Relaxed structures from a DFT study of these cases:
- Hf(NO3)4 adsorbed on amorphous Al2O3 with 7.2 OH per nm²
- the reaction O-H* + Hf(NO3)4 → O-Hf(NO3)3* + HNO3 on amorphous Al2O3 with 7.2 OH per nm²
- the reaction Hf(NO3)4 → Hf(NO3)3* + NO3* on amorphous Al2O3 with 7.2 OH per nm²

They can include metastable forms and reference structures, such as a clean host or a free molecule. Learned potentials proposed many of the starting structures, and made any amorphous part.

A slab (Al36H14HfN4O73), relaxed in r2SCAN+rVV10 with the first 52 atoms held:
128
Lattice="10.3634 0 0 -0.0736 10.699 0 0 0 32.5" pbc="T T F"
H 0.559 4.656 6
H 9.607 0.713 6.198
H 5.632 10.403 6.731
O 0.467 5.129 6.828
O 9.748 10.666 6.761
H 9.216 6.821 7.071
O 5.081 10.394 7.52
H 5.85 3.325 7.611
H 1.074 0.032 7.696
O 8.667 6.339 7.703
O 9.895 2.857 7.856
O 7.309 9.059 7.923
O 7.394 1.112 8.008
O 5.21 2.731 8.013
O 2.407 3.369 8.13
Al 9.449 4.684 8.081
Al 1.776 5.05 8.104
O 2.843 6.349 8.106
Al 8.641 10.293 8.097
O 1.708 0.529 8.281
Al 1.059 2.227 8.485
Al 5.694 1.061 8.626
O 7.882 4.029 8.639
O 9.609 8.793 8.656
Al 8.473 2.212 8.85
Al 5.698 9.097 8.78
Al 8.071 7.672 8.858
O 3.776 9.044 9.201
Al 3.864 3.176 9.336
O 0.419 4.942 9.326
O 9.387 0.712 9.424
Al 3.141 7.388 9.432
O 4.031 1.361 9.509
O 6.329 7.542 9.528
Al 2.936 10.63 9.5
O 5.972 10.427 9.972
Al 6.879 4.149 10.114
O 0.801 2.328 10.245
O 5.134 4.168 10.174
Al 10.305 8.272 10.16
O 1.593 7.613 10.329
O 9.011 7.104 10.36
O 7.605 2.534 10.503
O 2.728 4.054 10.619
Al 0.226 0.58 10.739
O 4.096 6.629 10.674
Al 0.954 4.024 10.782
O 1.936 10.629 10.955
O 7.274 5.504 11.122
Al 5.875 6.843 11.183
O 9.971 9.604 11.252
Al 4.009 4.947 11.604
Al 5.885 10.117 11.638
Al 8.894 5.935 11.704
O 10.066 4.557 11.955
Al 8.011 1.807 12.085
Al 1.99 7.274 12.083
O 9.73 1.305 12.208
O 6.37 8.449 12.193
O 4.388 10.551 12.483
O 6.888 0.542 12.574
O 2.47 5.646 12.572
O 5.234 5.972 12.619
O 0.276 7.426 12.677
Al 2.558 10.389 12.695
O 4.486 3.601 12.795
Al 10.101 9.132 12.902
O 2.749 8.525 13.066
O 7.615 3.1 13.19
O 2.291 1.447 13.293
O 8.624 5.93 13.512
O 0.896 10.23 13.522
Al 0.394 1.214 13.71
Al 3.51 2.542 13.786
Al 6.008 3.356 13.785
Al 9.696 4.359 13.818
Al 7.069 8.522 13.873
Al 5.353 0.231 14.037
O 8.82 8.626 13.969
O 0.171 2.875 14.347
Al 2.257 5.405 14.31
Al 5.131 6.164 14.323
O 5.075 1.92 14.469
Al 9.956 7.049 14.478
O 0.554 5.511 14.569
O 2.594 3.714 14.799
O 6.494 7.156 14.794
O 6.621 10.002 14.789
H 1.661 3.34 14.886
O 6.029 4.73 14.917
O 3.492 6.561 14.88
O 3.846 10.031 14.862
O 9.462 0.806 14.986
Al 2.848 8.363 14.955
Al 7.635 5.648 15.094
O 0.983 8.049 15.189
O 8.616 4.155 15.349
Al 9.186 2.488 15.669
Al 8.06 10.591 15.707
H 3.814 10.228 15.817
O 8.853 6.74 15.946
H 0.819 8.382 16.082
O 7.7 1.543 16.388
H 8.582 7.59 16.37
O 3.053 8.643 16.682
O 8.442 9.302 16.796
H 6.95 1.821 16.919
O 2.276 1.467 17.1
O 10.154 2.946 17.145
O 4.427 1.046 17.157
H 9.886 3.873 17.23
H 2.868 7.947 17.314
N 3.451 1.553 17.645
H 8.576 9.502 17.727
O 2.175 4.345 17.869
O 1.418 6.367 18.215
O 0.004 0.641 18.361
N 1.342 5.184 18.376
O 3.461 2.21 18.722
Hf 1.173 2.513 18.723
O 0.414 4.618 19.06
N 9.433 0.96 19.182
O 8.47 0.272 19.373
O 9.623 2.088 19.764
O 1.717 1.036 20.306
O 1.841 3.14 20.705
N 2.038 1.942 21.164
O 2.458 1.715 22.249

A slab (Al36H14HfN4O73), relaxed in r2SCAN+rVV10 with the first 52 atoms held:
128
Lattice="10.3634 0 0 -0.0736 10.699 0 0 0 32.5" pbc="T T F"
H 0.559 4.656 6
H 9.607 0.713 6.198
H 5.632 10.403 6.731
O 0.467 5.129 6.828
O 9.748 10.666 6.761
H 9.216 6.821 7.071
O 5.081 10.394 7.52
H 5.85 3.325 7.611
H 1.074 0.032 7.696
O 8.667 6.339 7.703
O 9.895 2.857 7.856
O 7.309 9.059 7.923
O 7.394 1.112 8.008
O 5.21 2.731 8.013
O 2.407 3.369 8.13
Al 9.449 4.684 8.081
Al 1.776 5.05 8.104
O 2.843 6.349 8.106
Al 8.641 10.293 8.097
O 1.708 0.529 8.281
Al 1.059 2.227 8.485
Al 5.694 1.061 8.626
O 7.882 4.029 8.639
O 9.609 8.793 8.656
Al 8.473 2.212 8.85
Al 5.698 9.097 8.78
Al 8.071 7.672 8.858
O 3.776 9.044 9.201
Al 3.864 3.176 9.336
O 0.419 4.942 9.326
O 9.387 0.712 9.424
Al 3.141 7.388 9.432
O 4.031 1.361 9.509
O 6.329 7.542 9.528
Al 2.936 10.63 9.5
O 5.972 10.427 9.972
Al 6.879 4.149 10.114
O 0.801 2.328 10.245
O 5.134 4.168 10.174
Al 10.305 8.272 10.16
O 1.593 7.613 10.329
O 9.011 7.104 10.36
O 7.605 2.534 10.503
O 2.728 4.054 10.619
Al 0.226 0.58 10.739
O 4.096 6.629 10.674
Al 0.954 4.024 10.782
O 1.936 10.629 10.955
O 7.274 5.504 11.122
Al 5.875 6.843 11.183
O 9.971 9.604 11.252
Al 4.009 4.947 11.604
Al 5.883 10.121 11.639
Al 8.895 5.937 11.707
O 10.058 4.551 11.951
Al 8.014 1.812 12.086
Al 1.99 7.27 12.078
O 9.729 1.296 12.221
O 6.37 8.452 12.194
O 4.383 10.553 12.484
O 6.879 0.558 12.568
O 2.469 5.645 12.566
O 5.235 5.969 12.617
O 0.274 7.418 12.663
Al 2.554 10.386 12.691
O 4.493 3.595 12.8
Al 10.101 9.121 12.897
O 2.757 8.521 13.058
O 7.632 3.105 13.202
O 2.294 1.432 13.312
O 8.614 5.924 13.514
O 0.894 10.216 13.523
Al 0.391 1.195 13.73
Al 3.512 2.539 13.795
Al 6.016 3.349 13.793
Al 9.677 4.353 13.813
Al 7.073 8.521 13.875
Al 5.348 0.235 14.032
O 8.825 8.611 13.962
O 0.163 2.867 14.344
Al 2.244 5.399 14.304
Al 5.136 6.154 14.321
O 5.079 1.918 14.482
O 0.541 5.51 14.548
Al 9.961 7.05 14.48
H 1.602 3.335 14.792
O 2.552 3.705 14.76
O 6.491 7.156 14.796
O 6.622 10.011 14.771
O 6.039 4.726 14.921
O 3.493 6.54 14.872
Al 2.863 8.339 14.936
O 3.871 10.031 14.874
O 9.483 0.792 15.044
Al 7.64 5.648 15.101
O 1.009 8.037 15.181
O 8.637 4.166 15.374
Al 9.208 2.503 15.695
Al 8.01 10.637 15.721
O 8.846 6.76 15.949
H 3.887 10.073 15.85
H 0.827 8.5 16.016
H 8.523 7.606 16.337
O 7.689 1.605 16.357
O 3.15 8.616 16.654
H 6.904 1.885 16.839
O 8.223 9.336 16.837
O 1.57 0.793 16.938
O 3.529 2.539 17.173
O 10.257 2.89 17.157
H 10.002 3.812 17.32
H 3.066 7.9 17.285
O 1.83 4.644 17.543
O 0.506 9.625 17.51
H 8.773 9.417 17.618
N 0.879 0.068 17.734
O 5.202 1.244 17.729
N 4.093 1.665 17.926
Hf 1.619 2.571 18.389
N 2.707 5.026 18.408
O 3.212 6.108 18.405
O 0.529 0.666 18.808
O 3.368 1.283 18.903
O 2.979 4.121 19.272
O 0.221 3.679 19.679
O 1.576 2.29 20.581
N 0.644 3.15 20.788
O 0.214 3.431 21.857

A slab (Al36H14HfN4O73), relaxed in r2SCAN+rVV10 with the first 52 atoms held:
128
Lattice="10.3634 0 0 -0.0736 10.699 0 0 0 32.5" pbc="T T F"
H 0.559 4.656 6
H 9.607 0.713 6.198
H 5.632 10.403 6.731
O 0.467 5.129 6.828
O 9.748 10.666 6.761
H 9.216 6.821 7.071
O 5.081 10.394 7.52
H 5.85 3.325 7.611
H 1.074 0.032 7.696
O 8.667 6.339 7.703
O 9.895 2.857 7.856
O 7.309 9.059 7.923
O 7.394 1.112 8.008
O 5.21 2.731 8.013
O 2.407 3.369 8.13
Al 9.449 4.684 8.081
Al 1.776 5.05 8.104
O 2.843 6.349 8.106
Al 8.641 10.293 8.097
O 1.708 0.529 8.281
Al 1.059 2.227 8.485
Al 5.694 1.061 8.626
O 7.882 4.029 8.639
O 9.609 8.793 8.656
Al 8.473 2.212 8.85
Al 5.698 9.097 8.78
Al 8.071 7.672 8.858
O 3.776 9.044 9.201
Al 3.864 3.176 9.336
O 0.419 4.942 9.326
O 9.387 0.712 9.424
Al 3.141 7.388 9.432
O 4.031 1.361 9.509
O 6.329 7.542 9.528
Al 2.936 10.63 9.5
O 5.972 10.427 9.972
Al 6.879 4.149 10.114
O 0.801 2.328 10.245
O 5.134 4.168 10.174
Al 10.305 8.272 10.16
O 1.593 7.613 10.329
O 9.011 7.104 10.36
O 7.605 2.534 10.503
O 2.728 4.054 10.619
Al 0.226 0.58 10.739
O 4.096 6.629 10.674
Al 0.954 4.024 10.782
O 1.936 10.629 10.955
O 7.274 5.504 11.122
Al 5.875 6.843 11.183
O 9.971 9.604 11.252
Al 4.009 4.947 11.604
Al 5.895 10.113 11.641
Al 8.885 5.937 11.721
O 10.064 4.556 11.958
Al 8.017 1.809 12.083
Al 1.995 7.278 12.08
O 9.737 1.306 12.213
O 6.376 8.433 12.184
O 4.389 10.546 12.481
O 6.891 0.549 12.574
O 2.474 5.649 12.563
O 5.236 5.976 12.623
O 0.282 7.453 12.677
Al 2.559 10.389 12.686
O 4.501 3.594 12.791
Al 10.097 9.153 12.902
O 2.766 8.525 13.058
O 7.64 3.087 13.209
O 2.293 1.455 13.291
O 8.628 5.956 13.531
O 0.909 10.233 13.516
Al 0.407 1.218 13.712
Al 3.513 2.551 13.781
Al 6.025 3.34 13.794
Al 9.69 4.379 13.83
Al 7.066 8.46 13.864
Al 5.34 0.225 14.032
O 8.812 8.683 13.977
Al 2.267 5.407 14.3
Al 5.158 6.13 14.334
O 0.166 2.873 14.382
Al 9.978 7.05 14.442
O 5.057 1.91 14.483
O 0.568 5.516 14.54
O 6.574 9.937 14.745
O 2.589 3.715 14.798
O 6.504 7.131 14.847
H 1.646 3.353 14.87
O 6.032 4.696 14.924
O 3.512 6.545 14.874
Al 2.87 8.343 14.934
O 3.832 10.052 14.877
O 9.497 0.779 14.991
O 1.027 8.039 15.176
Al 7.629 5.643 15.295
O 8.658 4.172 15.357
Al 9.117 2.477 15.615
Al 8.032 10.57 15.582
O 8.926 6.843 15.926
H 3.833 10.117 15.851
O 7.518 1.551 16.034
H 0.905 8.179 16.127
H 8.646 7.699 16.322
H 6.8 1.869 16.589
O 3.133 8.619 16.662
O 8.428 9.434 16.834
O 9.691 2.663 17.348
O 7.452 5.173 17.314
H 3.054 7.923 17.313
O 0.094 5.088 17.641
H 8.02 9.484 17.701
H 10.029 1.868 17.775
O 5.647 6.256 17.941
O 0.699 7.146 18.063
N 6.597 5.599 18.228
N -0.009 6.202 18.258
O 7.044 2.756 18.457
Hf 8.84 4.069 18.766
O 6.956 0.654 19.048
N 7.513 1.713 19.064
O 9.404 6.198 19.126
O 6.929 5.222 19.381
O 8.627 1.935 19.635
O 0.266 3.724 19.982
O 8.786 4.238 20.947
N 10.026 3.924 21.113
O 0.193 3.836 22.169

A slab (Al36H14HfN4O73), relaxed in r2SCAN+rVV10 with the first 52 atoms held:
128
Lattice="10.3634 0 0 -0.0736 10.699 0 0 0 32.5" pbc="T T F"
H 0.559 4.656 6
H 9.607 0.713 6.198
H 5.632 10.403 6.731
O 0.467 5.129 6.828
O 9.748 10.666 6.761
H 9.216 6.821 7.071
O 5.081 10.394 7.52
H 5.85 3.325 7.611
H 1.074 0.032 7.696
O 8.667 6.339 7.703
O 9.895 2.857 7.856
O 7.309 9.059 7.923
O 7.394 1.112 8.008
O 5.21 2.731 8.013
O 2.407 3.369 8.13
Al 9.449 4.684 8.081
Al 1.776 5.05 8.104
O 2.843 6.349 8.106
Al 8.641 10.293 8.097
O 1.708 0.529 8.281
Al 1.059 2.227 8.485
Al 5.694 1.061 8.626
O 7.882 4.029 8.639
O 9.609 8.793 8.656
Al 8.473 2.212 8.85
Al 5.698 9.097 8.78
Al 8.071 7.672 8.858
O 3.776 9.044 9.201
Al 3.864 3.176 9.336
O 0.419 4.942 9.326
O 9.387 0.712 9.424
Al 3.141 7.388 9.432
O 4.031 1.361 9.509
O 6.329 7.542 9.528
Al 2.936 10.63 9.5
O 5.972 10.427 9.972
Al 6.879 4.149 10.114
O 0.801 2.328 10.245
O 5.134 4.168 10.174
Al 10.305 8.272 10.16
O 1.593 7.613 10.329
O 9.011 7.104 10.36
O 7.605 2.534 10.503
O 2.728 4.054 10.619
Al 0.226 0.58 10.739
O 4.096 6.629 10.674
Al 0.954 4.024 10.782
O 1.936 10.629 10.955
O 7.274 5.504 11.122
Al 5.875 6.843 11.183
O 9.971 9.604 11.252
Al 4.009 4.947 11.604
Al 5.899 10.117 11.644
Al 8.885 5.943 11.715
O 10.048 4.545 11.956
Al 8.028 1.808 12.081
Al 1.99 7.265 12.081
O 9.758 1.332 12.213
O 6.374 8.436 12.187
O 4.398 10.534 12.501
O 6.91 0.545 12.569
O 2.472 5.643 12.564
O 5.232 5.973 12.62
O 0.265 7.43 12.661
Al 2.564 10.384 12.684
O 4.515 3.567 12.773
Al 10.096 9.132 12.897
O 2.75 8.523 13.056
O 7.667 3.087 13.219
O 2.308 1.432 13.315
O 8.603 5.949 13.525
O 0.898 10.221 13.519
Al 0.428 1.203 13.698
Al 3.499 2.582 13.829
Al 6.025 3.333 13.778
Al 9.64 4.388 13.812
Al 7.058 8.466 13.868
O 8.805 8.673 13.967
Al 5.339 0.216 14.057
Al 2.264 5.349 14.306
Al 5.139 6.123 14.328
O 0.261 2.905 14.394
Al 9.968 7.036 14.442
O 5.077 1.905 14.496
O 0.548 5.501 14.524
H 1.248 3.263 14.666
O 2.571 3.709 14.786
O 6.481 7.137 14.843
O 6.607 9.953 14.768
O 9.457 0.866 14.927
O 6.041 4.698 14.903
O 3.494 6.546 14.874
Al 2.853 8.32 14.932
O 3.868 9.997 14.904
O 0.998 8.043 15.154
Al 7.611 5.654 15.273
O 8.642 4.152 15.357
Al 8.089 10.544 15.591
Al 9.074 2.478 15.709
O 8.929 6.79 15.913
H 3.869 10.043 15.88
H 0.842 8.335 16.062
O 7.603 1.475 16.246
H 8.682 7.614 16.387
H 6.832 1.748 16.746
O 3.018 8.615 16.68
O 8.561 9.376 16.775
O 9.872 2.626 17.326
H 0.442 2.865 17.345
H 3.076 7.903 17.315
O 7.191 5.557 17.4
H 8.952 9.68 17.599
O 7.385 3.463 17.963
N 7.766 4.672 18.022
O 8.76 4.877 18.761
O 9.811 0.558 18.935
O 7.275 1.263 19.349
Hf 9.046 2.616 19.319
O 0.822 3.071 19.552
N 9.83 0.21 20.184
N 6.625 1.979 20.212
O 5.534 1.716 20.595
O 7.298 3.008 20.602
N 0.667 3.77 20.64
O 10.048 9.82 20.559
O 9.498 1.181 20.958
O 9.798 3.831 20.994
O 1.561 4.283 21.223

A slab (Al36H14HfN4O73), relaxed in r2SCAN+rVV10 with the first 52 atoms held:
128
Lattice="10.3634 0 0 -0.0736 10.699 0 0 0 32.5" pbc="T T F"
H 0.559 4.656 6
H 9.607 0.713 6.198
H 5.632 10.403 6.731
O 0.467 5.129 6.828
O 9.748 10.666 6.761
H 9.216 6.821 7.071
O 5.081 10.394 7.52
H 5.85 3.325 7.611
H 1.074 0.032 7.696
O 8.667 6.339 7.703
O 9.895 2.857 7.856
O 7.309 9.059 7.923
O 7.394 1.112 8.008
O 5.21 2.731 8.013
O 2.407 3.369 8.13
Al 9.449 4.684 8.081
Al 1.776 5.05 8.104
O 2.843 6.349 8.106
Al 8.641 10.293 8.097
O 1.708 0.529 8.281
Al 1.059 2.227 8.485
Al 5.694 1.061 8.626
O 7.882 4.029 8.639
O 9.609 8.793 8.656
Al 8.473 2.212 8.85
Al 5.698 9.097 8.78
Al 8.071 7.672 8.858
O 3.776 9.044 9.201
Al 3.864 3.176 9.336
O 0.419 4.942 9.326
O 9.387 0.712 9.424
Al 3.141 7.388 9.432
O 4.031 1.361 9.509
O 6.329 7.542 9.528
Al 2.936 10.63 9.5
O 5.972 10.427 9.972
Al 6.879 4.149 10.114
O 0.801 2.328 10.245
O 5.134 4.168 10.174
Al 10.305 8.272 10.16
O 1.593 7.613 10.329
O 9.011 7.104 10.36
O 7.605 2.534 10.503
O 2.728 4.054 10.619
Al 0.226 0.58 10.739
O 4.096 6.629 10.674
Al 0.954 4.024 10.782
O 1.936 10.629 10.955
O 7.274 5.504 11.122
Al 5.875 6.843 11.183
O 9.971 9.604 11.252
Al 4.009 4.947 11.604
Al 5.881 10.12 11.637
Al 8.897 5.938 11.705
O 10.058 4.547 11.954
Al 8.013 1.811 12.087
Al 1.99 7.264 12.077
O 9.731 1.301 12.224
O 6.368 8.453 12.193
O 4.382 10.556 12.481
O 6.876 0.555 12.573
O 2.471 5.641 12.575
O 5.235 5.968 12.616
O 0.27 7.413 12.653
Al 2.552 10.386 12.688
O 4.501 3.588 12.79
Al 10.107 9.119 12.896
O 2.753 8.524 13.049
O 7.629 3.099 13.205
O 2.288 1.435 13.295
O 8.613 5.927 13.51
O 0.893 10.22 13.528
Al 0.391 1.198 13.736
Al 3.512 2.534 13.776
Al 6.014 3.347 13.797
Al 9.678 4.357 13.816
Al 7.073 8.522 13.873
Al 5.354 0.235 14.027
O 8.824 8.61 13.955
Al 2.247 5.398 14.321
Al 5.132 6.158 14.319
O 0.167 2.872 14.369
O 5.07 1.915 14.488
O 0.539 5.513 14.547
Al 9.954 7.048 14.47
O 2.55 3.692 14.742
H 1.593 3.327 14.758
O 6.49 7.158 14.793
O 6.621 10.006 14.778
O 6.033 4.729 14.918
O 3.493 6.553 14.865
Al 2.86 8.343 14.928
O 3.872 10.028 14.864
O 9.471 0.805 15.037
Al 7.633 5.653 15.094
O 1.001 8.042 15.154
O 8.624 4.172 15.365
Al 9.183 2.51 15.69
Al 8.009 10.641 15.721
H 3.851 10.109 15.836
O 8.844 6.757 15.944
H 0.802 8.541 15.96
O 7.652 1.612 16.326
H 8.536 7.602 16.344
O 3.138 8.63 16.647
O 1.661 1.105 16.778
H 6.872 1.898 16.815
O 8.274 9.351 16.841
O 10.117 2.871 17.238
O 1.921 4.821 17.191
O 3.66 2.879 17.289
H 2.809 8.01 17.297
O 0.616 9.907 17.293
N 1.019 0.326 17.581
H 9.657 3.644 17.595
H 8.887 9.452 17.572
O 5.302 1.566 17.898
O 1.017 6.685 17.891
N 4.167 1.948 18.017
N 1.14 5.499 17.96
Hf 1.659 2.847 18.245
O 0.754 0.848 18.708
O 0.527 4.77 18.818
O 3.355 1.469 18.869
O 2.913 4.013 19.691
O 1.336 2.73 20.374
N 2.27 3.569 20.713
O 2.495 3.876 21.835

A slab (Al36H14HfN4O73), relaxed in r2SCAN+rVV10 with the first 52 atoms held:
128
Lattice="10.3634 0 0 -0.0736 10.699 0 0 0 32.5" pbc="T T F"
H 0.559 4.656 6
H 9.607 0.713 6.198
H 5.632 10.403 6.731
O 0.467 5.129 6.828
O 9.748 10.666 6.761
H 9.216 6.821 7.071
O 5.081 10.394 7.52
H 5.85 3.325 7.611
H 1.074 0.032 7.696
O 8.667 6.339 7.703
O 9.895 2.857 7.856
O 7.309 9.059 7.923
O 7.394 1.112 8.008
O 5.21 2.731 8.013
O 2.407 3.369 8.13
Al 9.449 4.684 8.081
Al 1.776 5.05 8.104
O 2.843 6.349 8.106
Al 8.641 10.293 8.097
O 1.708 0.529 8.281
Al 1.059 2.227 8.485
Al 5.694 1.061 8.626
O 7.882 4.029 8.639
O 9.609 8.793 8.656
Al 8.473 2.212 8.85
Al 5.698 9.097 8.78
Al 8.071 7.672 8.858
O 3.776 9.044 9.201
Al 3.864 3.176 9.336
O 0.419 4.942 9.326
O 9.387 0.712 9.424
Al 3.141 7.388 9.432
O 4.031 1.361 9.509
O 6.329 7.542 9.528
Al 2.936 10.63 9.5
O 5.972 10.427 9.972
Al 6.879 4.149 10.114
O 0.801 2.328 10.245
O 5.134 4.168 10.174
Al 10.305 8.272 10.16
O 1.593 7.613 10.329
O 9.011 7.104 10.36
O 7.605 2.534 10.503
O 2.728 4.054 10.619
Al 0.226 0.58 10.739
O 4.096 6.629 10.674
Al 0.954 4.024 10.782
O 1.936 10.629 10.955
O 7.274 5.504 11.122
Al 5.875 6.843 11.183
O 9.971 9.604 11.252
Al 4.009 4.947 11.604
Al 5.888 10.117 11.644
Al 8.887 5.936 11.721
O 10.052 4.55 11.955
Al 8.02 1.822 12.093
Al 1.99 7.26 12.072
O 9.745 1.317 12.211
O 6.39 8.453 12.195
O 2.469 5.64 12.545
O 4.393 10.514 12.537
O 6.875 0.564 12.579
O 5.227 5.98 12.623
O 0.271 7.425 12.647
Al 2.55 10.404 12.673
O 4.532 3.555 12.76
Al 10.105 9.123 12.885
O 2.734 8.546 13.043
O 7.662 3.117 13.204
O 2.322 1.413 13.337
O 8.617 5.933 13.54
O 0.878 10.226 13.552
Al 0.394 1.219 13.715
Al 3.512 2.581 13.831
Al 6.03 3.336 13.788
Al 9.639 4.379 13.834
Al 7.095 8.494 13.876
Al 5.397 0.229 14.041
O 8.844 8.637 13.969
O 0.302 2.934 14.311
Al 2.275 5.332 14.284
Al 5.155 6.137 14.335
Al 9.957 7.033 14.442
O 5.079 1.892 14.498
O 0.571 5.535 14.538
H 1.23 3.256 14.647
O 2.647 3.735 14.788
O 3.478 6.582 14.812
O 6.512 7.152 14.809
O 6.659 9.988 14.791
O 9.409 0.932 14.931
O 6.046 4.705 14.907
Al 2.869 8.304 14.88
O 3.945 9.845 15.001
O 0.989 8.113 15.188
Al 7.619 5.635 15.307
O 8.668 4.143 15.402
H 0.611 8.931 15.54
Al 8.068 10.656 15.683
Al 9.168 2.509 15.904
O 8.939 6.785 15.934
H 4.07 10.02 15.945
O 7.62 1.547 16.399
H 8.71 7.616 16.395
O 2.912 8.264 16.814
O 8.592 9.425 16.797
O 5.032 6.69 17.036
H 2.014 7.946 16.985
H 7.117 1.638 17.212
O 10.214 2.398 17.25
O 7 5.777 17.336
O 5.188 9.534 17.643
H 8.976 9.684 17.639
H 0.249 3.153 17.679
N 6.054 6.445 17.74
Hf 3.961 7.96 18.624
O 6.442 0.282 18.791
N 5.667 10.014 18.754
O 6.037 6.947 18.895
O 3.486 5.862 19.066
O 1.733 7.883 19.075
N 1.643 9.149 19.301
O 2.788 9.734 19.269
O 0.614 9.713 19.504
O 5.31 9.349 19.773
N 3.5 6.029 20.354
O 3.812 7.236 20.689
O 3.26 5.165 21.129

A slab (Al36H13HfN3O70), relaxed in r2SCAN+rVV10 with the first 52 atoms held:
123
Lattice="10.3634 0 0 -0.0736 10.699 0 0 0 32.5" pbc="T T F"
H 0.559 4.656 6
H 9.607 0.713 6.199
H 5.632 10.403 6.731
O 0.467 5.129 6.829
O 9.748 10.666 6.761
H 9.216 6.821 7.071
O 5.081 10.394 7.52
H 5.85 3.325 7.611
H 1.074 0.032 7.696
O 8.667 6.339 7.703
O 9.895 2.857 7.856
O 7.309 9.059 7.923
O 7.394 1.112 8.008
O 5.21 2.731 8.013
O 2.407 3.369 8.13
Al 9.449 4.684 8.081
Al 1.776 5.05 8.104
O 2.843 6.349 8.106
Al 8.641 10.293 8.097
O 1.708 0.529 8.281
Al 1.059 2.227 8.485
Al 5.694 1.061 8.626
O 7.882 4.029 8.639
O 9.609 8.793 8.656
Al 8.473 2.212 8.85
Al 5.698 9.097 8.78
Al 8.071 7.672 8.858
O 3.776 9.044 9.201
Al 3.864 3.176 9.336
O 0.419 4.942 9.326
O 9.387 0.712 9.424
Al 3.141 7.388 9.432
O 4.031 1.361 9.509
O 6.329 7.542 9.528
Al 2.936 10.63 9.5
O 5.972 10.427 9.972
Al 6.879 4.149 10.114
O 0.801 2.328 10.245
O 5.134 4.168 10.174
Al 10.305 8.272 10.16
O 1.593 7.613 10.329
O 9.011 7.104 10.36
O 7.605 2.534 10.503
O 2.728 4.054 10.619
Al 0.226 0.58 10.739
O 4.096 6.629 10.674
Al 0.954 4.024 10.781
O 1.936 10.629 10.955
O 7.274 5.504 11.122
Al 5.875 6.843 11.183
O 9.971 9.604 11.252
Al 4.009 4.947 11.604
Al 5.887 10.12 11.641
Al 8.889 5.928 11.706
O 10.065 4.554 11.955
Al 8.008 1.814 12.088
Al 1.994 7.281 12.084
O 9.729 1.313 12.199
O 6.372 8.449 12.194
O 4.38 10.542 12.485
O 6.884 0.551 12.573
O 2.466 5.647 12.556
O 5.239 5.97 12.616
O 0.288 7.45 12.693
Al 2.545 10.392 12.705
O 4.482 3.605 12.809
Al 10.085 9.147 12.904
O 2.763 8.523 13.076
O 7.616 3.115 13.181
O 2.284 1.45 13.288
O 8.631 5.937 13.513
O 0.884 10.234 13.533
Al 0.366 1.217 13.709
Al 3.498 2.546 13.795
Al 6.013 3.348 13.793
Al 9.698 4.356 13.826
Al 7.066 8.518 13.877
Al 5.309 0.234 14.035
O 8.817 8.638 13.981
Al 2.258 5.39 14.288
Al 5.152 6.143 14.32
O 0.201 2.881 14.364
O 5.062 1.919 14.482
O 0.559 5.513 14.546
Al 9.989 7.058 14.474
H 1.592 3.335 14.805
O 2.559 3.703 14.802
O 6.502 7.151 14.804
O 6.562 9.993 14.778
O 9.385 0.834 14.925
O 6.057 4.723 14.918
O 3.508 6.516 14.861
O 3.765 10.092 14.873
Al 2.885 8.332 14.95
Al 7.662 5.647 15.102
O 1.05 8.018 15.229
O 8.65 4.166 15.362
Al 9.203 2.513 15.73
Al 7.976 10.674 15.664
H 3.732 10.255 15.831
O 8.877 6.77 15.941
H 0.904 8.19 16.176
O 7.605 1.625 16.306
H 8.591 7.614 16.346
O 3.314 8.503 16.656
H 6.837 1.984 16.756
O 8.399 9.458 16.827
O 3.131 1.709 17.064
O 1.244 10.492 17.131
O 10.23 2.442 17.161
H 3.281 7.734 17.226
O 4.596 3.328 17.262
N 3.512 2.882 17.484
H 8.044 9.475 17.717
O 0.491 8.638 18.005
N 0.634 9.823 18.049
Hf 1.234 1.708 18.176
O 2.608 3.484 18.155
O 0.211 10.56 19.008
O 2.582 1.312 20.025
O 0.721 2.408 20.132
N 1.756 1.927 20.78
O 1.884 2.067 21.953
